Relaxed structures from a DFT study of these cases:
- the reaction Hf* + F* + H(Me2amd)(g) → Hf(Me2amd)* + HF(g) (Me2amd = N,N'-dimethylacetamidinate) at a top Hf atom (originally bonded to 6 F) on HfF4(100)
- the reaction Hf(Me2amd)* + 3 F* → Hf vacancy + HfF3(Me2amd)(g) (Me2amd = N,N'-dimethylacetamidinate) at a top Hf atom (originally bonded to 6 F) on HfF4(100)
- the reaction Hf* + 4 F* → Hf vacancy + HfF4(g) at a top Hf atom (originally bonded to 6 F) on HfF4(100)
- the reaction Hf* + 4 F* + H(Me2amd)(g) → Hf vacancy + HfF3(Me2amd)(g) + HF(g) (Me2amd = N,N'-dimethylacetamidinate) at a top Hf atom (originally bonded to 6 F) on HfF4(100)
- the etch reaction HfF4(s) + H(Me2amd)(g) → HfF3(Me2amd)(g) + HF(g) (Me2amd = N,N'-dimethylacetamidinate) of bulk HfF4 (C2/c)
- a top Hf atom (originally bonded to 6 F) carrying 1 Me2amd (the surface has 1 F fewer; Me2amd = N,N'-dimethylacetamidinate) on HfF4(100)

They can include metastable forms and reference structures, such as a clean host or a free molecule. Learned potentials proposed many of the starting structures, and made any amorphous part.

A slab (C4F127H9Hf32N2), relaxed in r2SCAN+rVV10 with the first 54 atoms held:
174
Lattice="12.5099 0 0 -3.1301 12.1119 0 0 0 32.5" pbc="T T F"
F 6.862 3.337 6
F -0.847 4.198 6.009
F -0.958 9.393 6
F 3.844 10.254 6.009
F 12.185 1.041 6.611
F 3.534 3.062 6.595
F 4.365 7.097 6.611
F 8.224 9.118 6.595
F 9.27 5.714 6.898
F 1.45 11.769 6.898
F 7.005 0.626 7.086
F -0.815 6.682 7.086
F 9.272 3.13 7.294
F 1.452 9.186 7.294
Hf 7.364 2.529 7.61
Hf 10.753 4.718 7.566
Hf -0.456 8.585 7.61
Hf 2.933 10.774 7.566
F 1.586 2.205 8.095
F 6.276 8.261 8.095
F 4.196 5.037 8.199
F 8.885 11.093 8.199
F 5.468 2.561 8.308
F 10.158 8.617 8.308
F 11.482 2.902 8.389
F 3.661 8.958 8.389
Hf -0.117 1.059 8.47
Hf 3.429 3.119 8.461
Hf 4.573 7.115 8.47
Hf 8.118 9.175 8.461
F 7.421 4.031 8.985
F -0.319 5.206 9.028
F -0.399 10.087 8.985
F 4.371 11.262 9.028
F 1.973 4.347 9.243
F 6.662 10.404 9.243
F 10.512 0.708 9.254
F 3.602 1.217 9.28
F 8.157 1.512 9.276
F 6.129 6.044 9.302
F 2.691 6.764 9.254
F 8.292 7.274 9.28
F 0.337 7.568 9.277
F -1.691 12.1 9.302
F 9.638 5.04 9.384
F 1.818 11.096 9.384
F 0.243 1.979 10.409
F 4.248 3.604 10.396
Hf 7.881 5.522 10.368
Hf 1.084 5.927 10.354
F 4.932 8.034 10.41
F 8.938 9.661 10.396
Hf 0.06 11.578 10.368
Hf 5.774 11.983 10.354
F 7.15 0.303 11.405
F 0.605 4.206 11.449
F 6.282 4.604 11.414
F 2.777 5.402 11.421
F -0.665 6.367 11.412
F -1.533 10.654 11.41
F 7.47 11.456 11.412
F 4.665 0.39 11.504
F 2.289 0.924 11.519
F 9.435 1.505 11.529
F 8.654 3.916 11.472
F 9.354 6.451 11.497
F 6.979 6.98 11.52
F 1.616 7.572 11.514
F 0.848 9.974 11.468
F 5.304 10.259 11.454
F 0.003 0.392 12.344
Hf 0.913 2.279 12.333
Hf 4.385 4.428 12.316
Hf 5.605 8.324 12.335
Hf 9.075 10.485 12.308
F 2.781 3.087 12.36
F 4.689 6.447 12.352
F 7.473 9.14 12.372
F 5.166 2.573 12.739
F 11.421 2.571 12.707
F 3.604 8.635 12.708
F 9.857 8.628 12.731
Hf 5.966 0.712 13.105
F 7.552 2.069 13.082
Hf 9.431 2.872 13.136
F 10.331 4.752 13.06
Hf 10.649 6.765 13.106
F -0.264 8.12 13.103
Hf 1.612 8.92 13.13
F 2.515 10.811 13.098
F 0.891 3.624 13.931
F 5.703 4.763 13.929
F -0.229 5.779 13.949
F 5.582 9.664 13.935
F -2.124 10.823 13.914
F 4.492 11.834 13.915
F 4.025 0.537 13.987
F 1.613 1.23 14.023
F 3.187 4.893 13.989
F 8.706 6.557 13.988
F 1.93 7.025 14.002
F 6.293 7.271 14.039
F 0.264 10.247 14.006
F 7.859 10.98 13.968
F 9.735 1.001 14.054
F 8.092 4.161 14.061
F 6.107 1.428 15.034
F 10.226 3.225 15.046
F -1.757 7.516 15.025
Hf 1.441 5.279 15.086
Hf 7.146 5.69 15.109
F 2.339 9.235 15.063
Hf 6.112 11.317 15.07
Hf -0.66 11.754 15.066
F 7.016 9.72 16.023
F 2.272 3.64 16.054
F 0.478 6.882 16.107
F -2.445 12.099 16.126
F 8.319 0.751 16.16
F 6.736 3.907 16.215
F -0.154 4.462 16.198
F 8.908 5.209 16.216
F 5.381 6.005 16.206
F -1.084 10.006 16.168
F 4.517 10.452 16.159
F 1.104 11.277 16.18
F 2.82 1.153 16.407
F 7.537 7.214 16.405
F 2.739 6.053 16.469
F 7.458 12.108 16.465
Hf -0.968 8.097 16.942
Hf 6.894 1.994 16.979
Hf 10.469 4.127 16.978
F 9.529 8.514 16.974
Hf 2.627 10.158 16.995
F 4.884 2.314 17.071
F 11.515 2.293 17.145
F 8.818 2.885 17.247
F 3.587 8.329 17.22
F 0.92 8.983 17.283
F 6.232 0.051 17.37
F 10.883 6.16 17.351
Hf 12.039 0.453 17.819
Hf 2.934 2.677 17.846
Hf 7.638 8.811 17.838
F 4.079 4.43 17.942
Hf 4.227 6.495 17.914
F 5.891 7.689 18.148
F 8.946 10.581 18.139
F 1.286 1.253 18.354
F 1.597 3.825 18.602
H 0.795 6.411 18.557
F 6.492 10.17 18.56
F 6.865 2.239 18.844
F -1.121 8.376 18.8
F 10.555 4.066 18.854
F 2.637 10.123 18.876
N 2.688 6.553 19.375
F 8.298 7.926 19.375
F 11.171 0.737 19.459
F 3.654 2.031 19.471
C 1.255 6.638 19.519
H 0.948 7.638 19.83
N 4.758 6.076 19.954
H 0.866 5.902 20.223
H 6.792 5.832 20.261
C 3.489 6.082 20.343
H 5.835 4.385 20.629
C 5.854 5.478 20.687
H 2.465 4.623 21.47
C 2.987 5.568 21.645
H 5.846 5.777 21.738
H 2.269 6.262 22.08
H 3.798 5.393 22.347

A slab (C4F127H9Hf32N2), relaxed in r2SCAN+rVV10 with the first 54 atoms held:
174
Lattice="12.5099 0 0 -3.1301 12.1119 0 0 0 32.5" pbc="T T F"
F 6.862 3.337 6
F -0.847 4.198 6.009
F -0.958 9.393 6
F 3.844 10.254 6.009
F 12.185 1.041 6.611
F 3.534 3.062 6.595
F 4.365 7.097 6.611
F 8.224 9.118 6.595
F 9.27 5.714 6.898
F 1.45 11.769 6.898
F 7.005 0.626 7.086
F -0.815 6.682 7.086
F 9.272 3.13 7.294
F 1.452 9.186 7.294
Hf 7.364 2.529 7.61
Hf 10.753 4.718 7.566
Hf -0.456 8.585 7.61
Hf 2.933 10.774 7.566
F 1.586 2.205 8.095
F 6.276 8.261 8.095
F 4.196 5.037 8.199
F 8.885 11.093 8.199
F 5.468 2.561 8.308
F 10.158 8.617 8.308
F 11.482 2.902 8.389
F 3.661 8.958 8.389
Hf -0.117 1.059 8.47
Hf 3.429 3.119 8.461
Hf 4.573 7.115 8.47
Hf 8.118 9.175 8.461
F 7.421 4.031 8.985
F -0.319 5.206 9.028
F -0.399 10.087 8.985
F 4.371 11.262 9.028
F 1.973 4.347 9.243
F 6.662 10.404 9.243
F 10.512 0.708 9.254
F 3.602 1.217 9.28
F 8.157 1.512 9.276
F 6.129 6.044 9.302
F 2.691 6.764 9.254
F 8.292 7.274 9.28
F 0.337 7.568 9.277
F -1.691 12.1 9.302
F 9.638 5.04 9.384
F 1.818 11.096 9.384
F 0.243 1.979 10.409
F 4.248 3.604 10.396
Hf 7.881 5.522 10.368
Hf 1.084 5.927 10.354
F 4.932 8.034 10.41
F 8.938 9.661 10.396
Hf 0.06 11.578 10.368
Hf 5.774 11.983 10.354
F 7.15 0.306 11.402
F 6.282 4.604 11.416
F 2.776 5.401 11.42
F -0.664 6.366 11.411
F -1.532 10.653 11.409
F 7.47 11.455 11.412
F 4.667 0.389 11.504
F 2.289 0.923 11.519
F 9.434 1.505 11.53
F 8.652 3.913 11.468
F 0.606 4.205 11.451
F 9.353 6.452 11.496
F 6.979 6.98 11.521
F 1.618 7.573 11.512
F 0.851 9.977 11.471
F 5.303 10.258 11.454
F 0.004 0.392 12.342
Hf 0.912 2.279 12.333
Hf 4.384 4.428 12.315
F 4.688 6.447 12.348
Hf 5.605 8.324 12.335
Hf 9.076 10.485 12.307
F 2.781 3.086 12.359
F 7.474 9.14 12.374
F 5.166 2.572 12.741
F 11.422 2.57 12.71
F 3.604 8.635 12.71
F 9.858 8.628 12.728
F 10.334 4.751 13.048
Hf 5.967 0.712 13.104
F 7.551 2.072 13.089
Hf 9.431 2.875 13.133
Hf 10.649 6.764 13.105
F -0.263 8.118 13.097
Hf 1.612 8.918 13.131
F 2.515 10.811 13.109
F 0.894 3.622 13.938
F 5.697 4.763 13.933
F 5.585 9.661 13.936
F -2.121 10.824 13.912
F 4.503 11.835 13.898
F 4.02 0.537 13.979
F 1.612 1.232 14.023
F 3.186 4.892 13.985
F -0.233 5.777 13.952
F 8.708 6.555 13.988
F 1.928 7.021 13.996
F 6.283 7.264 14.043
F 0.265 10.242 14.01
F 7.86 10.982 13.967
F 9.74 1.008 14.056
F 8.094 4.17 14.05
F 6.102 1.405 15.038
F 10.227 3.237 15.044
F -1.752 7.523 15.019
Hf 1.443 5.279 15.088
Hf 7.141 5.686 15.111
F 2.338 9.225 15.07
Hf 6.113 11.322 15.063
Hf -0.657 11.758 15.066
F 7.008 9.731 16.03
F 2.291 3.649 16.066
F 0.481 6.891 16.101
F 4.508 10.459 16.147
F -2.444 12.104 16.12
F 8.316 0.75 16.157
F 6.753 3.892 16.197
F -0.15 4.469 16.207
F 8.903 5.211 16.223
F 5.385 5.973 16.246
F -1.078 10.014 16.169
F 1.109 11.274 16.177
F 2.832 1.157 16.407
F 7.542 7.227 16.375
F 10.587 0.005 16.456
F 2.748 6.054 16.462
Hf -0.971 8.105 16.934
F 9.527 8.527 16.944
Hf 6.895 1.99 16.981
Hf 10.468 4.131 16.978
Hf 2.63 10.155 16.993
F 11.516 2.299 17.143
F 4.892 2.357 17.062
F 3.621 8.331 17.22
F 8.824 2.883 17.25
F 10.879 6.171 17.347
F 0.925 8.98 17.294
F 6.221 0.048 17.374
Hf 12.037 0.457 17.813
Hf 7.642 8.802 17.826
Hf 2.942 2.672 17.861
Hf 4.21 6.496 17.936
F 4.079 4.442 18.054
F 5.932 7.637 18.146
F 8.926 10.584 18.128
F 1.288 1.233 18.352
H 0.688 6.274 18.476
F 1.575 3.785 18.603
F 6.474 10.126 18.578
F 6.879 2.204 18.845
F -1.155 8.425 18.784
F 10.564 4.078 18.854
F 2.666 10.096 18.879
N 2.563 6.526 19.298
F 11.15 0.735 19.443
F 3.667 1.932 19.439
C 1.127 6.558 19.43
F 8.345 7.94 19.361
H 0.766 7.548 19.715
N 4.635 6.421 20.033
H 0.773 5.822 20.156
H 6.673 6.452 20.427
C 3.357 6.59 20.368
C 5.737 6.621 20.952
H 5.763 7.64 21.349
C 2.853 6.831 21.746
H 2.143 7.659 21.744
H 5.685 5.914 21.785
H 2.314 5.944 22.091
H 3.661 7.042 22.44

A slab (C4F127H9Hf32N2), relaxed in r2SCAN+rVV10 with the first 54 atoms held:
174
Lattice="12.5099 0 0 -3.1301 12.1119 0 0 0 32.5" pbc="T T F"
F 6.862 3.337 6
F -0.847 4.198 6.009
F -0.958 9.393 6
F 3.844 10.254 6.009
F 12.185 1.041 6.611
F 3.534 3.062 6.595
F 4.365 7.097 6.611
F 8.224 9.118 6.595
F 9.27 5.714 6.898
F 1.45 11.769 6.898
F 7.005 0.626 7.086
F -0.815 6.682 7.086
F 9.272 3.13 7.294
F 1.452 9.186 7.294
Hf 7.364 2.529 7.61
Hf 10.753 4.718 7.566
Hf -0.456 8.585 7.61
Hf 2.933 10.774 7.566
F 1.586 2.205 8.095
F 6.276 8.261 8.095
F 4.196 5.037 8.199
F 8.885 11.093 8.199
F 5.468 2.561 8.308
F 10.158 8.617 8.308
F 11.482 2.902 8.389
F 3.661 8.958 8.389
Hf -0.117 1.059 8.47
Hf 3.429 3.119 8.461
Hf 4.573 7.115 8.47
Hf 8.118 9.175 8.461
F 7.421 4.031 8.985
F -0.319 5.206 9.028
F -0.399 10.087 8.985
F 4.371 11.262 9.028
F 1.973 4.347 9.243
F 6.662 10.404 9.243
F 10.512 0.708 9.254
F 3.602 1.217 9.28
F 8.157 1.512 9.276
F 6.129 6.044 9.302
F 2.691 6.764 9.254
F 8.292 7.274 9.28
F 0.337 7.568 9.277
F -1.691 12.1 9.302
F 9.638 5.04 9.384
F 1.818 11.096 9.384
F 0.243 1.979 10.409
F 4.248 3.604 10.396
Hf 7.881 5.522 10.368
Hf 1.084 5.927 10.354
F 4.932 8.034 10.41
F 8.938 9.661 10.396
Hf 0.06 11.578 10.368
Hf 5.774 11.983 10.354
F 7.162 0.3 11.421
F 0.613 4.205 11.439
F 6.287 4.605 11.426
F 2.786 5.407 11.409
F -0.657 6.36 11.434
F -1.537 10.656 11.404
F 7.461 11.457 11.43
F 4.663 0.393 11.508
F 2.287 0.925 11.513
F 9.444 1.514 11.505
F 8.661 3.907 11.452
F 9.357 6.443 11.505
F 6.98 6.98 11.52
F 1.614 7.569 11.52
F 0.84 9.965 11.454
F 5.298 10.254 11.457
Hf 0.917 2.277 12.331
Hf 4.382 4.428 12.311
Hf 5.604 8.327 12.338
Hf 9.077 10.486 12.313
F -0.003 0.394 12.352
F 2.788 3.086 12.36
F 4.699 6.447 12.358
F 7.469 9.14 12.36
F 5.183 2.579 12.737
F 11.424 2.571 12.696
F 3.603 8.622 12.731
F 9.848 8.624 12.729
Hf 5.958 0.709 13.121
F 7.568 2.039 13.101
Hf 9.438 2.858 13.112
F 10.334 4.749 13.065
Hf 10.648 6.77 13.12
F -0.276 8.13 13.109
Hf 1.6 8.934 13.124
F 2.523 10.807 13.057
F 0.877 3.653 13.902
F 5.592 9.664 13.949
F -2.115 10.825 13.897
F 4.036 0.545 14.004
F 9.743 0.946 14.003
F 1.633 1.25 14.01
F 8.06 4.172 13.968
F 5.671 4.768 13.956
F 3.17 4.92 13.959
F -0.267 5.804 14.016
F 8.726 6.561 13.993
F 1.894 7.04 14.021
F 6.328 7.266 14.041
F 0.269 10.274 13.99
F 7.874 10.915 14.01
F 4.456 11.82 13.979
F 6.099 1.449 15.049
F 10.167 3.172 15.022
Hf 1.438 5.272 15.089
Hf 7.175 5.65 15.068
F -1.779 7.579 15.052
F 2.33 9.27 15.05
Hf 6.127 11.325 15.085
Hf -0.681 11.77 15.097
F 2.304 3.623 15.98
F 0.648 0.023 16.056
F 6.917 9.673 16.12
F -1.072 9.978 16.135
F 8.339 0.762 16.174
F 6.711 3.894 16.186
F -0.137 4.422 16.195
F 8.904 5.126 16.153
F 5.514 6.1 16.247
F 0.521 6.867 16.178
F 4.527 10.446 16.207
F 1.092 11.283 16.187
F 2.815 1.146 16.446
F 2.795 6.031 16.428
F 7.683 7.182 16.4
F 7.502 12.047 16.451
Hf 6.881 1.993 16.989
Hf 10.483 4.057 16.98
Hf -0.923 8.081 16.952
Hf 2.618 10.176 16.976
F 11.425 2.246 17.143
F 4.87 2.303 17.14
F 3.461 8.291 17.144
F 10.838 6.15 17.232
F 9.571 8.692 17.156
F 8.773 2.898 17.282
F 0.907 9.015 17.319
F 6.227 0.051 17.353
Hf 2.89 2.77 17.836
F 4.149 4.488 17.845
Hf 7.671 8.669 17.793
Hf 12.105 0.345 17.905
Hf 4.248 6.535 17.869
F 5.752 8.061 18.047
F 1.152 1.665 18.224
F 7.823 10.534 18.429
F 1.73 4.165 18.495
F -2.231 11.197 18.513
F -1.008 8.11 18.832
F 6.879 2.146 18.866
F 10.518 4.137 18.854
F 2.744 10.105 18.858
F 8.095 7.701 19.354
H 1.343 7.859 19.41
F 11.212 0.863 19.483
F 3.568 2.238 19.527
H 7.035 5.095 19.577
N 3.091 6.765 19.595
N 5.155 5.969 19.756
H 1.092 6.197 19.97
C 1.744 7.071 20.038
H 5.783 3.979 20.145
C 6.148 5.008 20.202
C 3.966 6.054 20.338
H 1.741 7.446 21.063
H 6.459 5.216 21.229
H 3.562 4.267 21.366
C 3.618 5.337 21.593
H 2.664 5.658 21.998
H 4.403 5.469 22.338
